Relaxed structures from a DFT study of W on N's site in free-standing monolayer h-BN

They can include metastable forms and reference structures, such as a clean host or a free molecule. Learned potentials proposed many of the starting structures, and made any amorphous part.

A slab (B81N80W, charge +1, net moment 4 μB), relaxed in r2SCAN+rVV10:
162
Lattice="22.4948 0 0 -11.2474 19.4811 0 0 0 16" pbc="T T F"
B 11.248 6.49 6.95
B 13.746 6.491 6.945
B 16.244 6.495 6.945
N -3.75 7.941 6.912
N -1.251 7.946 6.915
N 1.251 7.946 6.92
N 3.751 7.941 6.927
N 6.248 7.935 6.937
N 8.748 7.932 6.941
N 11.248 7.931 6.938
N 13.748 7.932 6.928
N 16.247 7.935 6.918
B -5.003 8.662 6.903
B -2.504 8.669 6.901
B 0 8.671 6.905
B 2.504 8.669 6.912
B 5.003 8.662 6.922
B 7.5 8.655 6.931
B 9.998 8.652 6.932
B 12.497 8.652 6.926
B 14.995 8.655 6.914
N -4.999 10.102 6.888
N -2.5 10.107 6.885
N 0 10.108 6.89
N 2.501 10.107 6.898
N 5 10.102 6.91
N 7.498 10.097 6.919
N 9.998 10.094 6.922
N 12.498 10.094 6.915
N 14.997 10.097 6.9
B -3.752 10.828 6.882
B -1.251 10.831 6.885
B 1.251 10.831 6.893
B 3.752 10.828 6.904
B 6.251 10.821 6.915
B 8.749 10.815 6.92
B 11.248 10.813 6.918
B 13.747 10.815 6.904
B 16.245 10.821 6.889
N -6.249 12.264 6.885
N -3.751 12.27 6.88
N -1.25 12.272 6.886
N 1.25 12.272 6.899
N 3.751 12.269 6.912
N 6.249 12.263 6.923
N 8.747 12.258 6.927
N 11.247 12.256 6.922
N 13.747 12.258 6.902
B -5.001 12.988 6.885
B -2.501 12.993 6.885
B 0 12.994 6.896
B 2.501 12.992 6.912
B 5.001 12.988 6.926
B 7.499 12.979 6.934
B 9.997 12.973 6.935
B 12.497 12.973 6.921
B 14.996 12.98 6.897
N -7.499 14.424 6.917
N -5.002 14.433 6.9
N -2.502 14.436 6.897
N 0 14.436 6.908
N 2.502 14.435 6.927
N 5.002 14.432 6.947
B -6.251 15.149 6.927
B -3.752 15.155 6.91
B -1.251 15.157 6.91
B 1.251 15.157 6.925
B 3.752 15.154 6.948
N -3.755 16.6 6.938
N -1.252 16.6 6.928
N 1.252 16.6 6.941
B -2.502 17.32 6.943
B 0 17.32 6.941
B 7.492 0.001 6.995
B 9.996 0.002 6.964
B 12.5 0.001 6.967
B 15.003 0.001 7.005
N 7.488 1.444 7.006
N 9.995 1.444 6.971
N 12.501 1.444 6.972
N 15.008 1.444 7.008
B 6.242 2.166 7.039
B 8.745 2.164 6.984
B 11.248 2.164 6.968
B 13.751 2.164 6.983
B 16.254 2.165 7.04
N 6.241 3.607 7.022
N 8.744 3.606 6.981
N 11.248 3.606 6.966
N 13.751 3.606 6.975
N 16.254 3.607 7.015
B 5.001 4.333 7.031
B 7.498 4.329 6.989
B 9.998 4.327 6.968
B 12.498 4.327 6.963
B 14.997 4.329 6.979
B 17.494 4.333 7.024
N -2.5 5.784 6.989
N 0 5.791 7.004
N 2.501 5.784 6.995
N 4.996 5.772 6.983
N 7.496 5.769 6.971
N 9.997 5.768 6.96
N 12.498 5.768 6.954
N 14.999 5.769 6.956
N 17.499 5.772 6.97
B -3.756 6.505 6.952
B -1.255 6.515 6.965
B 1.256 6.515 6.968
B 3.757 6.506 6.964
B 6.251 6.495 6.962
B 8.749 6.491 6.956
N 7.498 14.423 6.96
N 9.997 14.417 6.969
N 12.498 14.417 6.952
B 6.251 15.148 6.972
B 8.747 15.134 6.989
B 11.247 15.127 7.003
B 13.747 15.135 6.959
N -8.748 16.58 7.032
N -6.256 16.596 6.976
N 3.755 16.599 6.97
N 6.256 16.595 7.014
B -7.503 17.307 7.047
B -5.004 17.317 6.976
B 2.503 17.319 6.962
B 5.004 17.316 7.006
N -5.012 18.763 7.016
N -2.506 18.763 6.967
N 0 18.763 6.956
N 2.506 18.763 6.976
N 5.012 18.763 7.032
B 4.99 -0.002 7.081
B 17.506 -0.002 7.094
N 4.979 1.444 7.1
N 17.517 1.444 7.105
N 3.739 3.609 7.104
N 18.756 3.609 7.102
B -2.513 4.358 7.085
B 0 4.377 7.131
B 2.514 4.357 7.087
N 8.748 16.579 7.058
N 11.248 16.569 7.115
B 7.503 17.306 7.074
N -7.516 18.759 7.132
N 7.516 18.76 7.149
B 3.742 2.17 7.165
B 18.753 2.17 7.168
N -1.245 3.641 7.194
N 1.245 3.641 7.193
B 9.996 17.275 7.168
B 12.5 17.275 7.157
N 2.463 1.441 7.307
N 20.033 1.441 7.313
B -8.759 19.455 7.29
B 8.761 19.455 7.301
N -9.994 18.71 7.383
N 9.995 18.711 7.39
B -1.291 2.254 7.464
B 1.292 2.253 7.46
B 11.25 19.318 7.742
W 0.003 1.465 9.12

A slab (B81N80W, charge +2, net moment 1 μB), relaxed in HSE06:
162
Lattice="22.4557 0 0 -11.2278 19.4472 0 0 0 16" pbc="T T F"
N 1.26 3.666 7.179
B 2.532 4.38 7.212
N 2.508 5.789 7.196
B 1.251 6.506 7.24
B 3.764 6.51 7.215
N 1.246 7.93 7.242
N 3.749 7.935 7.205
N 6.244 7.927 7.239
B 2.499 8.657 7.216
B 5.001 8.654 7.214
N 2.493 10.089 7.227
N 4.991 10.088 7.211
N 7.488 10.082 7.245
B 3.743 10.809 7.219
B 6.24 10.802 7.222
N 3.738 12.247 7.232
N 6.235 12.241 7.222
B 7.481 12.95 7.237
B 4.986 12.962 7.229
N 4.985 14.405 7.245
N 7.477 14.393 7.237
B 6.228 15.115 7.244
N 8.716 16.541 7.237
N 9.93 18.682 7.21
B 5.015 4.345 7.334
N 0 5.771 7.345
N 4.999 5.771 7.257
N 7.492 5.766 7.326
B 6.254 6.494 7.271
B 8.745 6.486 7.337
N 8.739 7.922 7.306
B 7.495 8.644 7.261
B 9.988 8.639 7.333
B -0.004 8.654 7.31
N -0.004 10.087 7.311
N 9.984 10.079 7.315
B 1.244 10.811 7.271
B 8.736 10.795 7.272
N 1.242 12.248 7.288
N 8.732 12.237 7.262
B 9.978 12.944 7.301
B -0.006 12.969 7.342
B 2.49 12.968 7.267
N 2.489 14.408 7.294
N 9.976 14.393 7.297
B 1.241 15.129 7.345
B 3.735 15.125 7.284
B 8.719 15.093 7.254
N 3.738 16.568 7.327
N 6.231 16.563 7.273
B 9.948 17.224 7.25
B 4.979 17.284 7.334
B 7.466 17.271 7.276
B 12.473 0.003 7.447
B 14.963 0.002 7.442
B 17.448 -0.001 7.448
B 1.317 2.309 7.374
N 3.746 3.616 7.353
N 6.242 3.61 7.404
N 8.737 3.606 7.422
B 7.501 4.333 7.382
B 9.99 4.326 7.419
B -0.009 4.361 7.396
N 9.987 5.762 7.387
B -1.255 6.498 7.425
B 11.236 6.481 7.406
N -1.249 7.925 7.389
N 11.233 7.92 7.383
B -2.5 8.648 7.429
B 12.48 8.637 7.411
N -2.498 10.084 7.413
N 12.478 10.078 7.4
B -3.747 10.804 7.444
B -1.253 10.809 7.366
B 11.231 10.792 7.354
B 13.724 10.793 7.433
N -1.254 12.248 7.376
N 11.228 12.236 7.353
N 13.721 12.238 7.443
B 12.474 12.945 7.41
B -2.501 12.967 7.424
N -2.504 14.41 7.445
N -0.008 14.41 7.367
N 12.47 14.397 7.438
B -1.254 15.129 7.419
B 11.22 15.092 7.374
N -1.256 16.571 7.445
N 1.242 16.57 7.381
N 11.216 16.555 7.391
B -0.005 17.29 7.425
B 2.488 17.288 7.376
N -0.004 18.731 7.45
N 2.493 18.729 7.422
N 4.988 18.727 7.41
N 7.477 18.722 7.375
B 11.134 19.312 7.392
B 8.695 19.435 7.421
B 7.49 0.008 7.516
B 9.981 0.005 7.472
N 7.483 1.449 7.489
N 9.981 1.445 7.467
N 12.479 1.443 7.468
N 14.978 1.44 7.49
N 17.481 1.436 7.537
N 4.984 1.455 7.544
B 3.785 2.205 7.516
B 6.256 2.178 7.476
B 8.742 2.169 7.459
B 11.233 2.165 7.462
B 13.726 2.162 7.485
B 16.22 2.161 7.53
N 11.233 3.603 7.451
N 13.731 3.6 7.496
B 12.482 4.322 7.466
B 14.974 4.321 7.523
N -2.483 5.751 7.522
N 12.482 5.76 7.451
N 14.978 5.758 7.513
B -3.742 6.481 7.521
B 13.728 6.479 7.472
B 16.221 6.479 7.521
N -3.739 7.916 7.481
N 13.728 7.918 7.454
N 16.223 7.917 7.496
B -4.99 8.64 7.482
B 14.973 8.637 7.47
N -4.99 10.08 7.468
N 14.972 10.078 7.459
B 16.217 10.798 7.469
N -6.241 12.242 7.478
N -3.748 12.246 7.45
B -4.994 12.961 7.479
B 14.968 12.952 7.477
N -7.493 14.403 7.51
N -4.999 14.408 7.504
B -6.242 15.117 7.529
B -3.748 15.126 7.489
B 13.717 15.101 7.504
N -3.755 16.573 7.511
B 12.459 17.228 7.545
B -4.992 17.288 7.544
B -2.498 17.291 7.486
N -2.502 18.734 7.496
B -8.709 19.434 7.536
B 5.003 0.011 7.564
N 2.468 1.46 7.581
B 18.717 2.157 7.611
N 16.23 3.597 7.557
N 18.733 3.59 7.633
B -2.49 4.321 7.602
B 17.469 4.32 7.583
N 17.475 5.754 7.554
N -8.748 16.564 7.569
N -6.252 16.571 7.562
B -7.488 17.27 7.576
N -10.009 18.741 7.598
N -7.499 18.735 7.575
N -5.001 18.737 7.553
N 19.997 1.419 7.663
N -1.209 3.582 7.651
B -1.238 2.157 7.836
W 0.573 1.12 8.821

A slab (B81N80W, charge +1, net moment 2 μB), relaxed in HSE06:
162
Lattice="22.4557 0 0 -11.2278 19.4472 0 0 0 16" pbc="T T F"
B 8.735 6.483 6.946
B 11.228 6.483 6.932
B 13.721 6.483 6.945
N -3.744 7.922 6.948
N 3.744 7.922 6.95
N 6.239 7.922 6.929
N 8.733 7.922 6.908
N 11.228 7.922 6.898
N 13.722 7.922 6.906
N 16.217 7.922 6.926
B -2.498 8.644 6.935
B 0 8.644 6.944
B 2.498 8.644 6.936
B 4.994 8.644 6.921
B 7.487 8.643 6.902
B 9.981 8.642 6.888
B 12.475 8.642 6.887
B 14.969 8.643 6.9
B 17.462 8.644 6.918
N -4.991 10.083 6.892
N -2.495 10.082 6.903
N 0 10.081 6.91
N 2.496 10.082 6.905
N 4.991 10.083 6.895
N 7.486 10.083 6.88
N 9.98 10.083 6.869
N 12.475 10.083 6.868
N 14.97 10.083 6.878
B -6.239 10.803 6.882
B -3.744 10.804 6.894
B -1.248 10.804 6.902
B 1.248 10.804 6.903
B 3.744 10.804 6.897
B 6.239 10.803 6.885
B 8.733 10.802 6.873
B 11.228 10.801 6.866
B 13.723 10.802 6.871
N -6.238 12.244 6.888
N -3.743 12.244 6.897
N -1.248 12.244 6.902
N 1.248 12.244 6.903
N 3.743 12.244 6.9
N 6.238 12.244 6.892
N 8.733 12.244 6.88
N 11.228 12.244 6.875
N 13.723 12.244 6.878
B -7.485 12.961 6.897
B -4.99 12.964 6.905
B -2.495 12.965 6.909
B 0 12.965 6.911
B 2.495 12.965 6.911
B 4.991 12.964 6.908
B 7.485 12.961 6.9
B 9.98 12.96 6.892
B 12.476 12.96 6.891
N -7.485 14.405 6.939
N -4.992 14.407 6.94
N -2.496 14.406 6.935
N 0 14.406 6.933
N 2.496 14.406 6.937
N 4.992 14.407 6.943
N 7.485 14.405 6.943
N 9.98 14.404 6.939
N 12.476 14.404 6.938
B -1.247 15.126 6.949
B 1.248 15.126 6.95
B 9.981 0.001 7.027
B 12.475 0.001 7.028
N 9.98 1.441 7.03
N 12.475 1.441 7.03
B 8.736 2.163 7.046
B 11.228 2.162 7.018
B 13.719 2.163 7.046
N 8.734 3.602 7.024
N 11.228 3.602 6.998
N 13.722 3.602 7.023
B 7.491 4.325 7.035
B 9.982 4.323 6.989
B 12.474 4.323 6.989
B 14.965 4.325 7.034
N 4.993 5.762 7.036
N 7.487 5.762 6.986
N 9.981 5.762 6.954
N 12.475 5.762 6.953
N 14.969 5.762 6.984
N 17.463 5.762 7.034
B -1.252 6.488 7.048
B 1.252 6.488 7.049
B 3.75 6.488 7.016
B 6.243 6.484 6.98
B 16.213 6.484 6.978
B 18.705 6.488 7.014
N -1.248 7.92 6.966
N 1.248 7.92 6.967
B -6.237 15.124 6.971
B -3.742 15.126 6.959
B 3.743 15.126 6.962
B 6.237 15.124 6.974
B 8.73 15.117 6.977
B 11.228 15.115 6.98
B 13.726 15.117 6.974
N -6.24 16.568 7.044
N -3.745 16.568 7.006
N -1.248 16.567 6.981
N 1.248 16.567 6.982
N 3.745 16.568 7.008
N 6.24 16.568 7.047
B -2.494 17.287 7.009
B 0 17.287 6.993
B 2.494 17.287 7.011
N -2.496 18.728 7.039
N 0 18.728 7.015
N 2.496 18.728 7.04
B 7.489 0.001 7.082
B 14.967 0.001 7.083
N 7.486 1.442 7.09
N 14.97 1.442 7.091
B 6.248 2.165 7.14
B 16.208 2.165 7.14
N 6.241 3.603 7.105
N 16.215 3.603 7.104
B 5.001 4.327 7.123
B 17.455 4.327 7.122
N -2.499 5.764 7.075
N 0 5.762 7.119
N 2.499 5.764 7.077
N -8.73 16.561 7.069
N 8.73 16.561 7.072
N 11.228 16.56 7.093
B -7.482 17.281 7.115
B -4.988 17.286 7.056
B 4.988 17.286 7.059
B 7.483 17.281 7.119
N -4.992 18.729 7.115
N 4.992 18.728 7.118
B 4.998 0 7.202
B 17.458 0 7.205
N 4.995 1.442 7.234
N 17.461 1.442 7.234
N 3.749 3.604 7.243
N 18.707 3.604 7.241
B 2.513 4.34 7.214
B 19.943 4.34 7.212
B 9.974 17.259 7.161
B 12.482 17.259 7.158
N -7.488 18.728 7.242
N 7.488 18.728 7.245
B 3.769 2.17 7.334
B 18.687 2.17 7.333
B 0 4.347 7.299
N -1.257 3.624 7.373
N 1.257 3.624 7.374
N -9.971 18.7 7.376
N 9.972 18.7 7.379
B -8.72 19.432 7.402
B 8.72 19.432 7.404
N 2.51 1.442 7.536
N 19.945 1.442 7.536
B 11.229 19.325 7.643
B 1.329 2.241 7.705
B 21.126 2.241 7.705
W 0 1.386 9.134

A slab (B81N80W, charge +1, net moment 4 μB), relaxed in HSE06:
162
Lattice="22.4557 0 0 -11.2278 19.4472 0 0 0 16" pbc="T T F"
B 9.978 0.002 6.938
B 12.478 0.002 6.942
N 9.977 1.442 6.946
N 12.479 1.442 6.949
B 11.228 2.16 6.944
N 11.228 3.599 6.941
B 9.98 4.319 6.941
B 12.476 4.319 6.939
N 7.483 5.759 6.943
N 9.979 5.758 6.929
N 12.477 5.758 6.926
N 14.973 5.759 6.933
B -3.749 6.494 6.935
B 3.75 6.494 6.947
B 6.24 6.483 6.937
B 8.734 6.479 6.926
B 11.228 6.478 6.919
B 13.723 6.479 6.917
B 16.216 6.483 6.923
N -3.743 7.927 6.891
N -1.248 7.932 6.898
N 1.249 7.932 6.905
N 3.744 7.927 6.909
N 6.237 7.921 6.912
N 8.732 7.918 6.91
N 11.228 7.917 6.905
N 13.724 7.918 6.898
N 16.219 7.921 6.893
B -4.994 8.647 6.88
B 4.994 8.647 6.901
B 7.487 8.64 6.904
B 9.981 8.637 6.901
B 12.475 8.637 6.893
B 14.969 8.64 6.885
B -2.499 8.654 6.88
B 0 8.656 6.887
B 2.499 8.654 6.894
N -4.991 10.085 6.863
N -2.496 10.089 6.862
N 0 10.09 6.868
N 2.496 10.089 6.879
N 4.991 10.085 6.889
N 7.485 10.079 6.894
N 9.98 10.077 6.891
N 12.476 10.077 6.883
N 14.971 10.079 6.871
B -3.745 10.809 6.859
B -1.249 10.812 6.862
B 1.249 10.812 6.871
B 3.745 10.809 6.882
B 6.239 10.802 6.891
B 8.733 10.796 6.892
B 11.228 10.794 6.887
B 13.723 10.796 6.874
B 16.216 10.802 6.864
N -6.238 12.242 6.865
N -3.744 12.248 6.859
N 3.744 12.248 6.885
N 6.238 12.242 6.895
N 8.732 12.237 6.897
N 11.228 12.235 6.893
N 13.723 12.237 6.878
N -1.248 12.25 6.862
N 1.248 12.25 6.872
B -4.992 12.966 6.868
B -2.497 12.97 6.864
B 0 12.971 6.87
B 2.497 12.97 6.883
B 4.992 12.966 6.897
B 7.486 12.957 6.905
B 9.98 12.951 6.908
B 12.476 12.951 6.898
B 14.97 12.957 6.879
N -7.486 14.399 6.906
N -4.993 14.408 6.887
N -2.497 14.411 6.878
N 0 14.411 6.882
N 2.498 14.41 6.897
N 4.993 14.407 6.917
N 7.486 14.399 6.932
N 9.98 14.392 6.948
N 12.476 14.392 6.937
B -6.24 15.123 6.917
B -3.745 15.129 6.894
B -1.249 15.131 6.887
B 1.249 15.131 6.896
B 3.745 15.128 6.918
B 6.24 15.122 6.945
N -3.749 16.571 6.922
N -1.25 16.571 6.904
N 1.25 16.571 6.913
N 3.749 16.571 6.944
B -2.498 17.29 6.921
B 0 17.29 6.914
B 2.498 17.289 6.936
N -2.502 18.731 6.942
N 0 18.731 6.929
B 7.478 0.001 6.974
B 14.977 0.001 6.986
N 7.474 1.442 6.985
N 14.982 1.442 6.991
B 6.23 2.162 7.022
B 8.729 2.16 6.96
B 13.727 2.16 6.963
B 16.226 2.162 7.026
N 6.23 3.6 7.003
N 8.729 3.6 6.956
N 13.727 3.6 6.954
N 16.226 3.6 7
B 4.992 4.325 7.015
B 7.485 4.321 6.965
B 14.972 4.321 6.96
B 17.464 4.325 7.009
N -2.496 5.773 6.977
N 0 5.78 7.001
N 2.496 5.773 6.985
N 4.987 5.761 6.964
N 17.469 5.761 6.952
B -1.253 6.503 6.954
B 1.253 6.503 6.959
B 8.732 15.108 6.969
B 11.228 15.101 6.989
B 13.724 15.108 6.95
N -8.733 16.551 7.03
N -6.245 16.568 6.968
N 6.245 16.567 6.994
N 8.733 16.551 7.047
B -7.49 17.277 7.043
B -4.996 17.287 6.962
B 4.996 17.287 6.985
N -5.004 18.731 6.999
N 2.502 18.731 6.953
N 5.004 18.731 7.016
B 4.98 -0.002 7.071
B 17.476 -0.002 7.085
N 4.969 1.442 7.088
N 17.487 1.442 7.096
N 3.732 3.602 7.093
N 18.724 3.603 7.091
B -2.509 4.349 7.078
B 2.509 4.349 7.082
B 0 4.369 7.137
N 11.228 16.54 7.11
B 7.491 17.277 7.063
N -7.504 18.727 7.13
N 7.504 18.727 7.145
B 3.734 2.166 7.157
B 18.722 2.166 7.161
N -1.243 3.635 7.203
N 1.244 3.634 7.203
B 9.978 17.244 7.165
B 12.478 17.244 7.157
N 2.458 1.44 7.313
N 19.998 1.44 7.318
B -8.745 19.421 7.294
B 8.746 19.421 7.303
N -9.977 18.676 7.389
N 9.978 18.677 7.395
B 1.29 2.25 7.466
B -1.289 2.251 7.469
B 11.23 19.281 7.747
W 0.001 1.454 9.141

A slab (B81N80W, net moment 3 μB), relaxed in HSE06:
162
Lattice="22.4557 0 0 -11.2278 19.4472 0 0 0 16" pbc="T T F"
B 9.979 0 6.811
B 12.477 0 6.81
N 9.98 1.44 6.809
N 12.476 1.44 6.809
B 8.732 2.16 6.833
B 11.228 2.16 6.801
B 13.724 2.16 6.832
N 8.732 3.601 6.823
N 11.228 3.601 6.793
N 13.724 3.601 6.823
B 9.98 4.321 6.798
B 12.476 4.321 6.798
N 7.484 5.762 6.833
N 9.98 5.762 6.788
N 12.476 5.762 6.787
N 14.971 5.762 6.832
B 8.732 6.482 6.8
B 11.228 6.482 6.78
B 13.724 6.482 6.799
N 6.237 7.922 6.824
N 8.732 7.923 6.788
N 11.228 7.923 6.776
N 13.724 7.923 6.788
N 16.219 7.922 6.823
B -4.989 8.642 6.833
B 4.989 8.642 6.834
B 7.484 8.643 6.799
B 9.98 8.643 6.781
B 12.476 8.643 6.78
B 14.971 8.643 6.798
N -4.99 10.083 6.809
N -2.494 10.081 6.83
N 0 10.081 6.842
N 2.494 10.081 6.83
N 4.99 10.083 6.81
N 7.485 10.084 6.794
N 9.98 10.084 6.788
N 12.476 10.084 6.788
N 14.971 10.084 6.794
B -6.237 10.804 6.802
B -3.742 10.803 6.811
B -1.247 10.802 6.822
B 1.247 10.802 6.822
B 3.742 10.803 6.811
B 6.237 10.804 6.802
B 8.733 10.805 6.799
B 11.228 10.805 6.8
B 13.723 10.805 6.799
N -6.238 12.245 6.81
N -3.743 12.244 6.801
N -1.248 12.243 6.799
N 1.248 12.243 6.799
N 3.743 12.244 6.801
N 6.238 12.245 6.81
N 8.733 12.246 6.824
N 11.228 12.246 6.834
N 13.723 12.246 6.824
B -7.485 12.966 6.834
B -4.991 12.966 6.812
B -2.495 12.965 6.798
B 0 12.964 6.794
B 2.495 12.965 6.798
B 4.991 12.966 6.811
B 7.486 12.966 6.834
N -4.992 14.407 6.831
N -2.496 14.406 6.799
N 0 14.405 6.788
N 2.496 14.406 6.799
N 4.992 14.407 6.83
B -3.744 15.127 6.823
B -1.248 15.126 6.794
B 1.248 15.126 6.794
B 3.744 15.127 6.822
N -3.745 16.567 6.842
N -1.248 16.567 6.799
N 1.248 16.567 6.798
N 3.745 16.567 6.842
B -2.497 17.287 6.822
B 0 17.287 6.797
B 2.497 17.287 6.822
N -2.497 18.727 6.83
N 0 18.727 6.8
N 2.497 18.727 6.829
B 7.482 0 6.875
B 14.974 0 6.874
N 7.484 1.44 6.875
N 14.972 1.44 6.874
B 6.237 2.161 6.938
B 16.219 2.161 6.936
N 6.237 3.601 6.921
N 16.219 3.601 6.92
B 7.484 4.321 6.856
B 14.972 4.321 6.854
N 4.99 5.762 6.922
N 17.466 5.762 6.92
B -3.742 6.482 6.937
B 3.742 6.482 6.938
B 6.236 6.481 6.856
B 16.219 6.481 6.855
N -3.742 7.922 6.875
N -1.246 7.919 6.926
N 1.247 7.919 6.926
N 3.742 7.922 6.876
B -2.494 8.64 6.875
B 0 8.64 6.898
B 2.494 8.64 6.875
B 9.981 12.967 6.856
B 12.475 12.967 6.856
N -7.486 14.406 6.876
N 7.486 14.406 6.876
N 9.981 14.406 6.922
N 12.475 14.406 6.922
B -8.733 15.126 6.939
B -6.239 15.128 6.876
B 6.24 15.128 6.875
B 8.733 15.126 6.938
N -6.241 16.569 6.927
N 6.241 16.569 6.926
B -4.993 17.288 6.899
B 4.993 17.288 6.898
N -4.994 18.728 6.927
N 4.994 18.728 6.926
B 4.987 0.001 7.025
B 17.469 0.001 7.024
N 4.993 1.441 7.031
N 17.463 1.441 7.029
B 4.99 4.321 6.982
B 17.466 4.321 6.98
N -2.497 5.764 7.03
N 2.497 5.764 7.031
B -1.247 6.479 7.024
B 1.247 6.479 7.025
B 11.228 15.126 6.982
N -8.732 16.564 7.031
N 8.732 16.564 7.031
B -7.487 17.289 7.026
B 7.488 17.289 7.025
N 3.748 3.604 7.117
N 18.708 3.604 7.116
N 0 5.757 7.117
N 11.228 16.56 7.117
N -7.489 18.729 7.117
N 7.49 18.729 7.117
B 3.751 2.161 7.169
B 18.705 2.161 7.168
B -2.5 4.328 7.167
B 2.5 4.329 7.169
B -9.977 17.279 7.169
B 9.977 17.279 7.169
B 0 4.326 7.327
B -8.729 19.445 7.328
B 8.729 19.445 7.328
N 2.521 1.445 7.401
N 19.935 1.445 7.399
N -1.265 3.621 7.399
N 1.265 3.621 7.4
N -9.971 18.702 7.4
N 9.972 18.702 7.401
B 1.341 2.215 7.768
B 21.115 2.215 7.766
B 11.228 19.34 7.767
W -0.001 1.441 9.224

A slab (B81N80W, net moment 1 μB), relaxed in HSE06:
162
Lattice="22.4557 0 0 -11.2278 19.4472 0 0 0 16" pbc="T T F"
B 9.979 0 6.837
B 12.476 0 6.835
N 9.98 1.44 6.837
N 12.476 1.441 6.839
B 11.228 2.161 6.835
N 8.732 3.601 6.848
N 11.228 3.601 6.835
B 9.98 4.321 6.836
B 12.476 4.321 6.846
N 9.98 5.762 6.834
N 12.476 5.762 6.845
B 8.732 6.482 6.838
B 11.228 6.482 6.836
N 6.237 7.922 6.846
N 8.733 7.923 6.833
N 11.228 7.923 6.837
B 7.485 8.643 6.835
B 9.98 8.643 6.835
B 12.476 8.643 6.845
N 2.494 10.082 6.85
N 4.99 10.083 6.835
N 7.485 10.084 6.833
N 9.98 10.084 6.843
B 1.247 10.802 6.848
B 3.742 10.803 6.835
B 6.237 10.804 6.833
B 8.733 10.805 6.843
N -3.743 12.244 6.85
N -1.248 12.243 6.839
N 1.247 12.243 6.829
N 3.743 12.244 6.826
N 6.238 12.245 6.837
B -2.495 12.965 6.841
B 0 12.964 6.829
B 2.495 12.964 6.824
B 4.991 12.965 6.833
N -2.496 14.405 6.84
N 0 14.405 6.823
N 2.496 14.405 6.823
N 4.991 14.406 6.843
B -1.248 15.126 6.83
B 1.248 15.126 6.822
B 3.744 15.126 6.836
N -1.248 16.566 6.831
N 1.248 16.566 6.824
N 3.744 16.567 6.848
B 0 17.287 6.826
B 2.496 17.287 6.837
N 0 18.727 6.828
N 2.497 18.727 6.844
B 7.482 0 6.886
B 14.973 0 6.879
N 7.484 1.44 6.882
N 14.972 1.441 6.889
B 6.236 2.16 6.929
B 8.732 2.16 6.853
B 13.724 2.161 6.862
B 16.22 2.161 6.947
N 6.237 3.601 6.914
N 13.724 3.601 6.864
B 7.483 4.321 6.868
B 14.973 4.321 6.898
N 4.989 5.761 6.913
N 7.484 5.762 6.855
N 14.972 5.762 6.888
B 3.741 6.481 6.927
B 6.236 6.481 6.868
B 13.724 6.482 6.859
B 16.22 6.481 6.91
N -3.742 7.921 6.922
N 1.246 7.919 6.93
N 3.742 7.922 6.879
N 13.724 7.923 6.853
N 16.219 7.922 6.883
B -4.989 8.642 6.888
B -2.494 8.64 6.914
B 0 8.64 6.917
B 2.493 8.64 6.883
B 4.989 8.642 6.851
B 14.971 8.643 6.862
N -4.99 10.083 6.865
N -2.495 10.082 6.873
N 0 10.081 6.869
N 12.476 10.084 6.852
N 14.971 10.084 6.858
B -6.237 10.804 6.861
B -3.742 10.803 6.861
B -1.247 10.802 6.859
B 11.228 10.805 6.858
B 13.723 10.805 6.862
N -6.238 12.245 6.865
N 8.733 12.246 6.861
N 11.228 12.246 6.885
N 13.723 12.246 6.882
B -7.486 12.967 6.888
B -4.991 12.966 6.861
B 7.486 12.966 6.859
B 9.981 12.967 6.895
B 12.475 12.967 6.908
N -7.486 14.407 6.922
N -4.992 14.407 6.874
N 7.486 14.407 6.886
N 9.981 14.407 6.947
B -6.239 15.128 6.915
B -3.744 15.126 6.861
B 6.239 15.127 6.877
B 8.734 15.127 6.944
N -3.745 16.567 6.872
N 6.24 16.568 6.911
B -4.992 17.288 6.92
B -2.497 17.287 6.85
B 4.992 17.288 6.889
N -4.994 18.728 6.933
N -2.497 18.727 6.852
N 4.993 18.728 6.912
B 4.987 0.001 7.017
B 17.468 0.001 6.996
N 4.991 1.44 7.008
N 17.466 1.441 7.015
N 16.22 3.601 6.95
B 4.988 4.32 6.963
B 17.468 4.321 7.015
N 2.495 5.762 7.005
N 17.467 5.761 6.968
B -3.741 6.481 6.981
B -1.246 6.479 7.043
B 1.246 6.479 7.014
N -1.247 7.919 6.951
N 12.475 14.407 6.967
B -8.733 15.128 6.981
B 11.228 15.128 7.012
N -6.24 16.568 6.954
N 8.733 16.566 7.012
B -7.487 17.289 7.045
B 7.487 17.288 6.995
B 3.747 2.16 7.13
N 3.745 3.603 7.079
N 18.711 3.603 7.137
B 2.497 4.325 7.128
N -2.495 5.761 7.063
N 0 5.757 7.11
N -8.733 16.567 7.064
N 11.228 16.564 7.135
B 9.977 17.284 7.149
N -7.489 18.729 7.113
N 7.487 18.728 7.068
B 18.709 2.159 7.152
B -2.496 4.325 7.193
B -9.978 17.284 7.193
B 2.499 0.002 7.306
N 2.517 1.444 7.348
N 19.942 1.438 7.344
N 1.261 3.618 7.347
B 0.003 4.324 7.304
N 9.969 18.712 7.341
B 8.726 19.443 7.264
N -1.256 3.614 7.404
N -9.973 18.713 7.405
B 1.333 2.21 7.721
B 21.125 2.193 7.727
B 11.214 19.359 7.725
W 0.015 1.448 9.178
